Relaxed crystal structures

Sr4Ta2O9 (P-3c1), relaxed in HSE06:
{"group": "P-3c1", "cell": {"a": 5.896, "c": 15.223}, "sites": [["Sr", "4d", "1/3", "2/3", 0.0285], ["Sr", "4d", "1/3", "2/3", 0.3012], ["Ta", "4c", 0, 0, 0.1494], ["O", "6f", 0.2477, 0, 0.25], ["O", "12g", 0.0411, 0.3089, 0.907]]}
